Relaxed surfaces of Na2SO5H10 (Cmcm)

Miller indices refer to the conventional cell with roughly a = 6.4 Å, b = 12.4 Å, c = 8.5 Å. A slab's termination, or an adsorbate's site, needn't be the most stable one. Unless it was free, the lattice is the bulk crystal's, which may come from another functional.

A (010) slab (40 H, 8 Na, 20 O and 4 S atoms), relaxed in r2SCAN+rVV10:
72
Lattice="6.3753 0 0 0 8.5621 0 0 0 27.1776" pbc="T T F"
O 0 7.353 7.345
H 0.745 7.884 7.681
H 5.63 7.884 7.681
Na 3.188 2.06 8.295
Na 0 5.356 8.391
O 1.709 0.393 8.869
O 4.666 0.393 8.869
O 1.596 3.681 8.889
O 4.78 3.681 8.889
H 2.124 8.14 9.241
H 4.251 8.14 9.241
H 2.133 4.419 9.287
H 4.242 4.419 9.287
H 1.126 0.762 9.571
H 5.249 0.762 9.571
H 1.147 3.205 9.631
H 5.228 3.205 9.631
S 3.188 6.235 9.824
S 0 1.99 11.16
H 1.992 7.335 11.329
H 4.384 7.335 11.329
H 2.007 5.176 11.365
H 4.368 5.176 11.365
H 1.097 0.014 11.726
H 5.278 0.014 11.726
H 2.399 1.97 11.846
H 3.977 1.97 11.846
H 1.102 3.94 11.763
H 5.273 3.94 11.763
O 1.52 4.754 12.117
O 4.855 4.754 12.117
O 1.522 7.769 12.084
O 4.853 7.769 12.084
O 3.188 1.983 12.422
Na 0 6.271 13.075
Na 3.188 4.114 13.604
Na 3.188 8.395 13.574
Na 0 1.99 14.103
O 3.188 6.264 14.755
O 1.52 0.473 15.061
O 4.855 0.473 15.061
O 1.522 3.488 15.094
O 4.853 3.488 15.094
H 2.399 6.251 15.331
H 3.977 6.251 15.331
H 1.102 8.221 15.414
H 5.273 8.221 15.414
H 1.097 4.295 15.452
H 5.278 4.295 15.452
H 2.007 0.895 15.813
H 4.368 0.895 15.813
H 1.992 3.054 15.849
H 4.384 3.054 15.849
S 0 6.271 16.018
S 3.188 1.954 17.354
H 1.147 7.486 17.546
H 5.228 7.486 17.546
H 1.126 5.043 17.607
H 5.249 5.043 17.607
H 2.133 0.138 17.89
H 4.242 0.138 17.89
H 2.124 3.859 17.936
H 4.251 3.859 17.936
O 1.709 4.675 18.309
O 4.666 4.675 18.309
O 1.596 7.962 18.288
O 4.78 7.962 18.288
Na 0 1.075 18.786
Na 3.188 6.341 18.883
H 0.745 3.603 19.497
H 5.63 3.603 19.497
O 0 3.072 19.832

A (010) slab (40 H, 8 Na, 20 O and 4 S atoms), relaxed in r2SCAN+rVV10:
72
Lattice="6.3753 0 0 0 8.5621 0 0 0 25.612" pbc="T T F"
H 1.805 4.998 7.204
H 4.571 4.998 7.204
H 1.805 7.845 7.204
H 4.571 7.845 7.204
S 0 2.141 7.679
H 1.026 0.363 7.978
H 5.349 0.363 7.978
H 1.026 3.918 7.978
H 5.349 3.918 7.978
H 2.386 2.141 8.065
H 3.989 2.141 8.065
O 1.499 4.805 8.094
O 4.876 4.805 8.094
O 1.499 8.038 8.094
O 4.876 8.038 8.094
O 3.188 2.141 8.629
Na 0 6.422 9.043
Na 3.188 0.019 9.668
Na 3.188 4.262 9.668
Na 0 2.141 10.395
O 3.188 6.422 10.759
O 1.56 0.611 11.25
O 4.815 0.611 11.25
O 1.56 3.67 11.25
O 4.815 3.67 11.25
H 2.4 6.422 11.337
H 3.976 6.422 11.337
H 1.119 4.488 11.569
H 5.256 4.488 11.569
H 1.119 8.355 11.569
H 5.256 8.355 11.569
H 2.028 1.007 12.019
H 4.347 1.007 12.019
H 2.028 3.274 12.019
H 4.347 3.274 12.019
S 0 6.422 11.961
H 1.16 5.288 13.593
H 5.216 5.288 13.593
H 1.16 7.555 13.593
H 5.216 7.555 13.593
S 3.188 2.141 13.651
H 2.069 0.207 14.043
H 4.307 0.207 14.043
H 2.069 4.074 14.043
H 4.307 4.074 14.043
H 0.788 2.141 14.275
H 5.587 2.141 14.275
O 1.627 4.892 14.362
O 4.748 4.892 14.362
O 1.627 7.951 14.362
O 4.748 7.951 14.362
O 0 2.141 14.853
Na 3.188 6.422 15.217
Na 0 4.3 15.944
Na 0 8.543 15.944
Na 3.188 2.141 16.569
O 0 6.422 16.983
O 1.688 0.524 17.518
O 4.687 0.524 17.518
O 1.688 3.757 17.518
O 4.687 3.757 17.518
H 0.802 6.422 17.547
H 5.573 6.422 17.547
H 2.162 4.644 17.634
H 4.214 4.644 17.634
H 2.162 8.199 17.634
H 4.214 8.199 17.634
S 3.188 6.422 17.933
H 1.383 0.717 18.408
H 4.992 0.717 18.408
H 1.383 3.564 18.408
H 4.992 3.564 18.408

A (111) slab (60 H, 12 Na, 30 O and 6 S atoms), relaxed in r2SCAN+rVV10 with the first 51 atoms held:
108
Lattice="6.9526 0 0 2.923 10.2669 0 0 0 29.9998" pbc="T T F"
O 3.212 5.414 11.895
H 6.899 7.062 12.135
Na 8.059 4.457 12.193
H 7.382 9.361 12.201
H 4.707 9.82 12.184
H 2.267 1.852 12.25
O 5.954 3.501 12.491
H 3.681 5.323 12.755
O 7.05 6.53 12.94
H 5.467 4.055 13.14
O 7.472 9.75 13.099
Na 6.098 1.251 13.159
H 6.176 6.289 13.304
H 6.574 10.049 13.371
O 3.212 7.928 13.558
H 3.699 8.742 13.814
H 3.681 7.171 13.979
S 1.695 0.525 14.256
H 1.784 2.812 14.34
O 1.694 3.79 14.348
H 2.592 4.158 14.516
H 3.651 1.63 14.594
Na 8.059 8.027 14.555
O 4.549 1.998 14.762
H 4.459 2.976 14.77
S 4.548 5.263 14.854
H 5.485 8.884 15.132
H 5.467 7.313 15.296
O 5.954 8.127 15.552
H 2.592 6.006 15.739
H 2.99 9.766 15.807
H 0.776 1.733 15.97
Na 7.098 4.537 15.951
O 8.647 6.304 16.012
O 9.068 9.525 16.17
H 2.562 0.465 16.355
O 7.242 2.287 16.62
Na 5.136 1.331 16.918
H 3.976 3.936 16.86
H 4.459 6.234 16.926
H 8.737 6.694 16.909
H 9.219 8.993 16.975
O 3.031 0.374 17.215
H 0.758 2.196 17.48
O 4.127 3.403 17.665
O 4.549 6.624 17.823
H 2.544 0.928 17.865
Na 6.098 8.391 17.884
H 3.253 3.162 18.029
H 3.651 6.922 18.096
O 7.242 4.801 18.283
H 6.951 1.928 7.568
O 7.198 2.491 8.309
H 3.49 8.437 8.444
O 2.963 9.249 8.496
H 6.337 2.844 8.666
O 3.176 0.757 8.779
Na 2.052 3.846 8.773
H 9.048 8.955 8.843
H 3.774 1.495 9.006
H 6.546 10.21 9.091
H 4.628 5.999 9.313
O 4.518 6.968 9.376
H 5.418 7.332 9.546
Na 1.057 0.698 9.735
S 4.594 3.607 9.733
H 6.583 4.8 9.834
O 7.506 5.125 9.948
H 7.446 6.114 9.987
S 7.358 8.32 10.35
H 5.458 1.671 10.475
H 5.443 0.097 10.623
O 5.955 0.908 10.854
H 3.012 2.603 11.08
Na 3.049 7.655 11.112
H 5.514 9.065 11.05
H 3.719 4.859 11.24
O 4.605 9.388 11.318
O 2.121 2.395 11.455
H 5.461 3.572 11.616
H 7.755 5.611 18.475
H 7.773 4.049 18.633
H 8.829 9.972 19.042
O 5.827 0.683 19.097
S 8.643 7.719 19.135
H 6.735 1.046 19.229
Na 5.104 4.846 19.213
H 3.723 8.845 19.416
S 1.678 2.175 19.637
O 4.611 9.188 19.662
H 4.546 10.175 19.652
H 2.586 5.691 19.963
H 2.562 4.152 20.276
Na 4.199 1.476 20.424
H 7.239 6.6 20.385
H 6.872 2.823 20.518
O 3.049 4.99 20.471
H 7.714 8.918 20.66
O 6.003 3.184 20.907
O 6.492 6.224 20.923
H 6.71 5.291 21.052
H 2.688 7.633 21.096
O 7.305 9.398 21.444
Na 5.312 8.075 21.493
H 6.164 3.182 21.856
H 3.088 6.456 21.944
O 3.142 7.424 21.954
H 7.961 9.236 22.132

A (112) slab (80 H, 16 Na, 40 O and 8 S atoms), relaxed in r2SCAN+rVV10:
144
Lattice="6.9526 0 0 -1.1067 14.2025 0 0 0 29.2491" pbc="T T F"
H 4.756 9.43 7.131
H 3.121 2.747 7.699
O 4.803 9.286 8.081
O 6.037 0.718 8.355
O 1.41 5.989 8.387
H 5.228 10.148 8.434
H 5.372 14.05 8.464
O 3.335 2.848 8.632
H 2.33 6.16 8.623
H 6.648 1.383 8.711
H 1.199 5.137 8.831
H 4.765 7.539 8.766
H 3.14 9.053 8.878
H 2.451 3.01 9.069
S -0.848 11.87 9.144
O 4.852 6.728 9.303
Na 5.055 4.331 9.431
O 2.35 8.924 9.44
Na 4.05 0.691 9.534
Na 0.242 7.766 9.479
Na 1.675 11.171 9.818
H 4.257 12.42 9.872
H 0.218 13.788 9.89
H 1.352 1.137 10.209
S 0.597 3.344 10.164
H 4.462 6.98 10.173
O 3.352 12.712 10.209
O 1.872 0.308 10.284
H 2.712 8.563 10.287
H 5.975 10.15 10.415
H 2.55 4.285 10.847
O 6.133 9.302 10.926
H 0.697 5.486 11.02
O 3.461 4.591 11.073
H 5.954 1.838 11.237
H 5.261 8.973 11.218
H -0.798 12.263 11.195
H 3.451 12.768 11.18
O 0.607 6.411 11.341
H 3.373 5.501 11.443
O 5.067 1.52 11.504
H 1.508 6.704 11.616
O 2.086 10.567 12.03
H 5.189 0.742 12.082
H 1.474 2.573 12.052
H 2.585 9.727 12.125
H -0.299 3.91 12.171
S 3.469 7.614 12.205
O -0.658 12.425 12.176
H 2.583 11.261 12.521
H 5.405 12.622 12.544
Na 0.905 14.055 12.683
O 1.96 2.185 12.819
Na 4.053 3.213 12.919
O 6.16 4.22 12.965
Na -0.01 10.346 12.982
Na 6.009 6.569 13.091
H 4.345 9.414 13.346
H 1.483 8.049 13.39
H 1.489 2.48 13.63
S 3.444 13.046 13.579
H 6.629 3.845 13.747
H 2.816 5.68 13.692
H 4.352 10.946 13.736
O 0.594 8.224 13.766
O 4.816 10.09 13.881
H 5.455 13.984 14.244
O 3.012 4.912 14.259
H 4.686 0.949 14.4
O 0.514 0.053 14.512
H 3.335 7.845 14.508
H 2.16 4.531 14.555
O 4.622 1.871 14.737
H 0.695 8.281 14.741
H 1.87 11.595 14.695
H 0.45 0.975 14.849
H 5.527 2.143 15.005
O 1.018 11.214 14.99
O 6.167 6.037 15.368
H -0.322 5.18 15.513
O 3.436 7.903 15.483
H 4.353 12.282 15.502
H 1.214 10.446 15.557
H 2.54 13.646 15.619
S 0.586 3.081 15.67
H -0.316 6.712 15.903
H 2.547 8.078 15.859
Na 4.974 9.557 16.158
Na 4.04 5.78 16.267
O 4.822 11.907 16.284
Na -0.023 12.914 16.33
O 2.07 13.941 16.43
Na 3.125 2.071 16.566
H 5.577 3.505 16.705
H 1.446 4.865 16.728
S 0.561 8.512 17.044
O 4.687 3.701 17.074
H 1.444 6.4 17.124
H 4.328 12.216 17.078
H -0.053 1.182 17.167
O 1.944 5.56 17.219
H 2.556 13.553 17.197
H 2.521 9.423 17.633
O 0.069 0.404 17.746
H 0.657 10.626 17.806
O 3.423 9.715 17.908
H 6.135 0.086 18.012
H 5.721 7.154 18.031
H 0.579 3.359 18.069
H 4.827 3.864 18.054
H 3.333 10.641 18.229
O 0.569 11.535 18.176
O 4.85 6.825 18.323
H 1.48 11.842 18.402
H 5.007 5.977 18.834
H 3.784 0.786 19.04
O 3.265 1.616 18.965
O 0.678 3.414 19.04
H 1.317 7.563 18.962
H -0.432 9.147 19.077
S 3.432 12.783 19.085
H 3.811 2.339 19.36
H -0.227 3.706 19.377
Na 2.355 4.956 19.431
Na 1.087 1.232 19.715
O 1.68 7.203 19.809
Na 3.788 8.36 19.77
Na 5.928 11.796 19.818
O 6.131 9.398 19.946
S 4.877 4.256 20.105
H 1.579 13.116 20.18
H 0.889 7.074 20.371
H 2.83 10.989 20.418
H 5.441 0.54 20.538
H 6.218 8.587 20.483
H 1.699 9.967 20.626
O 0.695 13.278 20.617
H 5.61 2.077 20.785
H 5.754 5.979 20.815
O 6.052 1.206 20.894
O 2.619 10.137 20.862
O 6.179 6.841 21.168
H 0.908 13.379 21.55
H 6.226 6.696 22.118

A (100) slab (80 H, 16 Na, 40 O and 8 S atoms), relaxed in r2SCAN+rVV10:
144
Lattice="8.5621 0 0 0 12.3576 0 0 0 28.559" pbc="T T F"
H 0.561 2.041 7.101
H 3.72 2.041 7.101
H 4.842 10.316 7.101
H 8.001 10.316 7.101
O 0.281 1.926 8.011
O 4 1.926 8.011
O 4.562 10.432 8.011
O 8.281 10.432 8.011
H 0.853 2.559 8.52
H 3.428 2.559 8.52
H 5.134 9.798 8.52
H 7.709 9.798 8.52
H 6.422 1.771 9.039
H 2.141 10.586 9.039
Na 0 0 9.394
Na 4.281 0 9.394
O 6.422 1.041 9.669
S 2.141 3.817 9.729
S 6.422 8.541 9.729
O 2.141 11.316 9.669
Na 6.422 5.885 9.858
Na 2.141 6.473 9.858
H 0.225 4.279 10.542
H 4.056 4.279 10.542
H 4.506 8.078 10.542
H 8.337 8.078 10.542
H 6.422 1.473 10.552
H 2.141 10.885 10.552
H 1.061 2.225 10.776
H 3.22 2.225 10.776
H 5.342 10.133 10.776
H 7.501 10.133 10.776
O 4.907 4.616 10.934
O 7.936 4.616 10.934
O 0.626 7.741 10.934
O 3.655 7.741 10.934
O 0.63 1.428 11.173
O 3.651 1.428 11.173
O 4.911 10.93 11.173
O 7.932 10.93 11.173
H 5.305 3.866 11.432
H 7.538 3.866 11.432
H 1.024 8.492 11.432
H 3.257 8.492 11.432
H 4.466 1.75 11.611
H 8.377 1.75 11.611
H 0.185 10.607 11.611
H 4.096 10.607 11.611
H 2.141 4.459 11.905
H 6.422 7.898 11.905
Na 0 6.179 12.646
Na 4.281 6.179 12.646
Na 2.141 0.555 12.732
S 6.422 2.302 12.71
O 2.141 5.092 12.663
O 6.422 7.266 12.663
S 2.141 10.056 12.71
Na 6.422 11.802 12.732
H 2.141 4.563 13.485
H 6.422 7.795 13.485
H 4.467 1.834 13.811
H 8.376 1.834 13.811
H 5.311 3.89 13.849
H 7.532 3.89 13.849
H 1.03 8.468 13.849
H 3.251 8.468 13.849
H 0.186 10.523 13.811
H 4.095 10.523 13.811
O 0.626 1.511 14.26
O 3.655 1.511 14.26
O 4.907 4.667 14.299
O 7.936 4.667 14.299
O 0.626 7.69 14.299
O 3.655 7.69 14.299
O 4.907 10.846 14.26
O 7.936 10.846 14.26
H 1.03 2.289 14.71
H 3.251 2.289 14.71
H 0.186 4.345 14.748
H 4.095 4.345 14.748
H 4.467 8.013 14.748
H 8.376 8.013 14.748
H 5.311 10.069 14.71
H 7.532 10.069 14.71
H 6.422 1.616 15.074
H 2.141 10.742 15.074
S 2.141 3.877 15.849
Na 6.422 5.623 15.827
Na 2.141 6.734 15.827
S 6.422 8.481 15.849
Na 0 0 15.913
Na 4.281 0 15.913
O 6.422 1.087 15.896
O 2.141 11.271 15.896
H 6.422 1.719 16.654
H 2.141 10.638 16.654
H 0.185 4.428 16.948
H 4.096 4.428 16.948
H 4.466 7.929 16.948
H 8.377 7.929 16.948
H 1.024 2.313 17.127
H 3.257 2.313 17.127
H 5.305 10.045 17.127
H 7.538 10.045 17.127
O 4.911 4.751 17.386
O 7.932 4.751 17.386
O 0.63 7.607 17.386
O 3.651 7.607 17.386
O 0.626 1.563 17.625
O 3.655 1.563 17.625
O 4.907 10.795 17.625
O 7.936 10.795 17.625
H 5.342 3.954 17.783
H 7.501 3.954 17.783
H 1.061 8.403 17.783
H 3.22 8.403 17.783
H 4.506 1.9 18.017
H 8.337 1.9 18.017
H 2.141 4.706 18.007
H 6.422 7.652 18.007
H 0.225 10.458 18.017
H 4.056 10.458 18.017
Na 2.141 0.294 18.701
Na 6.422 12.063 18.701
S 6.422 2.362 18.83
S 2.141 9.996 18.83
O 2.141 5.138 18.89
O 6.422 7.22 18.89
Na 0 6.179 19.165
Na 4.281 6.179 19.165
H 2.141 4.407 19.52
H 6.422 7.95 19.52
H 5.134 3.62 20.039
H 7.709 3.62 20.039
H 0.853 8.738 20.039
H 3.428 8.738 20.039
O 4.562 4.253 20.548
O 8.281 4.253 20.548
O 0.281 8.105 20.548
O 4 8.105 20.548
H 4.842 4.137 21.458
H 8.001 4.137 21.458
H 0.561 8.22 21.458
H 3.72 8.22 21.458

A (110) slab (40 H, 8 Na, 20 O and 4 S atoms), relaxed in r2SCAN+rVV10:
72
Lattice="6.9526 0 0 0 8.5621 0 0 0 26.1515" pbc="T T F"
Na 6.6 3.122 7.872
H 3.606 3.245 8.081
H 4.832 0.399 8.203
H 1.859 1.178 8.171
O 4.427 3.745 8.216
O 5.604 0.973 8.311
O 1.795 2.135 8.29
H 4.108 4.644 8.5
H 6.325 0.351 8.561
H 1.337 5.306 9.242
H 1.586 2.212 9.254
O 0.473 4.813 9.292
H 1.444 7.526 9.348
S 3.258 6.467 9.439
O 0.576 8.034 9.407
H 0.602 4.175 10.027
H 0.695 0.142 10.109
Na 4.886 2.291 10.28
Na 5.929 6.457 10.373
H 3.307 8.362 10.371
H 3.229 4.63 10.533
O 3.397 0.685 10.829
H 2.495 1.047 10.963
O 3.338 3.777 11.039
H 2.446 3.375 11.12
S 0.565 2.222 11.31
H 2.99 6.492 11.636
H 6.609 0.277 11.998
H 6.643 4.167 12.053
O 6.173 5.011 12.238
O 6.144 7.993 12.186
O 3.057 6.525 12.631
Na 4.015 0.114 13.012
H 6.635 5.421 13.004
H 2.149 6.511 12.984
H 6.593 7.603 12.966
H 1.425 1.139 13.148
Na 4.044 4.395 13.14
H 5.91 2.23 13.168
H 1.466 3.322 13.185
O 5.002 2.244 13.52
O 1.886 0.73 13.913
O 1.915 3.712 13.965
H 1.416 8.448 14.099
H 1.45 4.558 14.153
H 5.069 2.211 14.515
S 0.542 6.503 14.841
H 5.614 7.656 15.032
O 4.721 8.058 15.113
H 5.564 5.328 15.189
O 4.662 4.966 15.323
H 4.831 0.349 15.619
Na 2.13 2.176 15.779
H 4.753 4.081 15.781
Na 3.174 6.572 15.871
H 0.412 4.423 16.043
H 0.505 8.456 16.125
S 4.801 2.186 16.713
O 0.531 3.753 16.745
H 6.615 3.245 16.804
O 0.633 0.532 16.86
H 6.722 1.025 16.91
H 6.473 6.493 16.898
H 1.735 4.632 17.59
H 3.951 0.363 17.652
O 2.456 5.254 17.841
H 3.227 4.68 17.949
O 6.265 6.416 17.861
O 3.632 8.026 17.935
H 6.2 5.459 17.98
H 4.453 7.526 18.07
Na 1.46 7.403 18.28

A (011) slab (60 H, 12 Na, 30 O and 6 S atoms), relaxed in r2SCAN+rVV10:
108
Lattice="6.3753 0 0 0 15.034 0 0 0 26.1563" pbc="T T F"
H 1.343 6.166 7.462
H 5.032 6.166 7.462
O 1.659 6.685 8.206
O 4.716 6.685 8.206
Na 3.188 8.406 8.169
H 1.283 13.639 8.209
H 5.092 13.639 8.209
O 0 9.802 8.429
H 0.783 10.319 8.697
H 5.593 10.319 8.697
H 2.122 5.998 8.798
H 4.254 5.998 8.798
H 2.075 12.644 9.096
H 4.3 12.644 9.096
O 1.61 13.53 9.106
O 4.765 13.53 9.106
S 3.188 10.834 9.249
Na 0 7.7 9.615
Na 3.188 0.181 9.709
O 1.625 1.85 9.682
O 4.751 1.85 9.682
H 2.012 2.748 9.744
H 4.363 2.748 9.744
S 3.188 4.765 10.039
H 0.793 5.132 10.403
H 5.583 5.132 10.403
H 1.075 1.735 10.477
H 5.3 1.735 10.477
H 2.072 9.398 10.582
H 4.303 9.398 10.582
O 0 5.619 10.704
Na 0 13.57 10.921
O 1.647 8.615 11.002
O 4.728 8.615 11.002
H 1.994 11.504 10.979
H 4.381 11.504 10.979
O 1.505 11.952 11.711
O 4.87 11.952 11.711
H 2.087 3.898 11.795
H 4.289 3.898 11.795
Na 3.188 6.981 11.781
H 1.155 8.965 11.784
H 5.22 8.965 11.784
O 3.188 14.98 12.026
H 1.074 11.24 12.232
H 5.301 11.24 12.232
H 2.393 0.441 12.313
H 3.982 0.441 12.313
H 1.182 2.801 12.496
H 5.193 2.801 12.496
S 0 0.87 12.555
O 1.638 3.661 12.639
O 4.737 3.661 12.639
Na 0 5.281 13.078
Na 3.188 12.798 13.078
O 1.638 6.902 13.517
O 4.737 6.902 13.517
S 0 9.693 13.601
H 1.182 7.762 13.66
H 5.193 7.762 13.66
H 2.393 10.122 13.843
H 3.982 10.122 13.843
H 1.074 14.357 13.924
H 5.301 14.357 13.924
O 3.188 10.617 14.13
H 1.155 1.598 14.372
H 5.22 1.598 14.372
Na 3.188 3.582 14.375
H 2.087 6.665 14.361
H 4.289 6.665 14.361
O 1.505 13.645 14.446
O 4.87 13.645 14.446
O 1.647 1.948 15.154
O 4.728 1.948 15.154
Na 0 12.027 15.236
H 1.994 14.093 15.178
H 4.381 14.093 15.178
O 0 4.944 15.453
H 2.072 1.165 15.574
H 4.303 1.165 15.574
H 1.075 8.828 15.68
H 5.3 8.828 15.68
H 0.793 5.431 15.753
H 5.583 5.431 15.753
S 3.188 5.798 16.117
H 2.012 7.815 16.412
H 4.363 7.815 16.412
Na 3.188 10.382 16.447
Na 0 2.863 16.541
O 1.625 8.713 16.474
O 4.751 8.713 16.474
S 3.188 14.763 16.907
O 1.61 12.066 17.05
O 4.765 12.066 17.05
H 2.075 12.953 17.06
H 4.3 12.953 17.06
H 2.122 4.565 17.358
H 4.254 4.565 17.358
H 0.783 0.244 17.459
H 5.593 0.244 17.459
O 0 0.761 17.727
H 1.283 11.958 17.947
H 5.092 11.958 17.947
Na 3.188 2.157 17.987
O 1.659 3.878 17.95
O 4.716 3.878 17.95
H 1.343 4.397 18.694
H 5.032 4.397 18.694

A (201) slab (80 H, 16 Na, 40 O and 8 S atoms), relaxed in r2SCAN+rVV10 with the first 77 atoms held:
144
Lattice="11.0294 0 0 -4.1065 10.2364 0 0 0 29.3197" pbc="T T F"
S 3.513 0.408 11.673
H -1.261 3.61 11.666
O 6.319 4.556 11.673
H 4.156 7.406 11.679
Na -2.2 8.268 11.673
H 5.989 8.647 11.891
H 1.417 1.262 12.021
O 0.474 1.509 12.141
O 3.9 6.651 12.256
H 0.46 2.446 12.44
H 3.199 2.538 12.399
Na 7.344 2.492 12.419
H 6.414 5.188 12.411
H 4.168 10.033 12.427
O 6.682 8.57 12.583
O 3.185 3.476 12.698
H 2.242 3.722 12.817
H 4.593 6.574 12.948
O 8.37 0.428 13.166
H 4.92 1.374 13.172
S 0.146 4.576 13.166
Na 1.753 6.952 13.166
H 6.426 7.815 13.16
H 0.344 9.447 13.385
H -1.427 6.204 13.515
O -2.007 6.987 13.635
O 5.526 1.893 13.75
H 7.819 0.104 13.905
Na 10.668 0.245 13.913
H 2.487 0.385 13.921
H 9.082 4.075 13.892
H 8.147 6.651 13.934
O 0.674 8.833 14.077
O 8.206 3.738 14.191
H 7.626 4.522 14.311
H 5.855 1.278 14.441
O 1.936 0.061 14.66
H -0.227 2.911 14.666
Na 4.446 3.773 14.66
S 6.054 6.15 14.66
H 1.279 9.352 14.654
H 1.606 4.152 14.878
H 3.957 7.003 15.009
O 3.014 7.25 15.128
O -0.483 2.156 15.243
H 2.031 0.693 15.399
H -0.214 5.537 15.415
Na -1.145 8.233 15.407
H 3 8.188 15.427
H 5.74 8.279 15.386
O 2.299 4.075 15.57
O 5.726 9.217 15.685
H 4.782 9.464 15.805
H 0.21 2.078 15.935
H 2.043 3.32 16.147
S 6.793 0.081 16.154
Na 8.4 2.457 16.154
O -0.119 6.169 16.154
H 7.46 7.115 16.16
H 6.991 4.952 16.372
H 5.22 1.708 16.502
O 4.64 2.492 16.622
O -2.964 7.634 16.737
H 3.764 2.156 16.921
H -0.67 5.846 16.892
Na 2.178 5.986 16.9
H 5.027 6.126 16.908
H 0.593 9.816 16.88
O 7.32 4.337 17.064
O -0.283 9.48 17.179
H 3.244 0.027 17.298
H -2.634 7.02 17.429
S 1.671 1.655 17.647
H 7.926 4.856 17.641
O 4.476 5.803 17.647
Na 6.987 9.515 17.647
H 2.314 8.652 17.653
H 2.852 8.303 7.296
H -0.542 4.672 7.673
O 2.421 8.277 8.152
O -0.318 5.27 8.387
H 0.729 9.614 8.524
H 5.647 6.16 8.647
O -0.202 9.444 8.726
H 3.138 8.54 8.806
H 3.616 2.404 8.851
H 0.321 4.799 8.983
Na 0.651 7.279 9.282
O 5.386 6.143 9.571
H -0.353 9.879 9.6
O 3.363 2.759 9.709
H 5.148 7.1 9.783
H 1.949 3.785 10.034
H -1.251 5.808 9.981
O 1.45 4.612 10.209
H 3.418 1.961 10.327
S 4.49 9.025 10.306
H 7.01 0.502 10.37
O 6.507 1.333 10.505
Na 9.853 1.078 10.631
O -1.171 6.409 10.737
H 5.622 1.051 10.82
H 8.487 3.884 10.835
Na 3.99 4.741 10.947
H 6.305 5.135 10.887
O 9.162 3.212 10.991
H 2.451 8.564 10.98
H 1.044 4.527 11.114
O 1.537 8.227 11.168
H 0.987 9.019 11.359
H -0.795 5.864 11.471
H 4.284 9.962 17.94
H -0.453 2.37 18.074
O 9.634 2.636 18.181
O 2.017 7.92 18.231
H 6.251 0.93 18.392
H -1.383 3.612 18.37
Na 5.549 3.814 18.443
H 4.53 6.47 18.401
H 1.373 3.748 18.455
O 4.953 9.895 18.648
O 1.387 4.679 18.777
S -1.611 5.731 18.834
H 0.435 4.952 18.857
H 2.762 7.771 18.913
Na -0.121 7.931 18.895
H 4.73 9.035 19.143
O 6.156 1.405 19.24
H 3.037 2.471 19.152
O 3.719 2.893 19.737
H 4.396 2.204 19.831
H 7.291 5.532 19.791
H 6.393 0.749 19.934
Na 8.671 1.539 20.002
O 6.453 5.167 20.148
S 4.224 7.417 20.239
Na 3.043 5.032 20.322
H 5.875 5.955 20.306
H 9.02 4.208 20.535
H 3.546 9.207 20.919
O 8.556 3.543 21.087
H 7.687 3.962 21.184
O 3.244 10.15 21.158
H 2.981 10.099 22.081
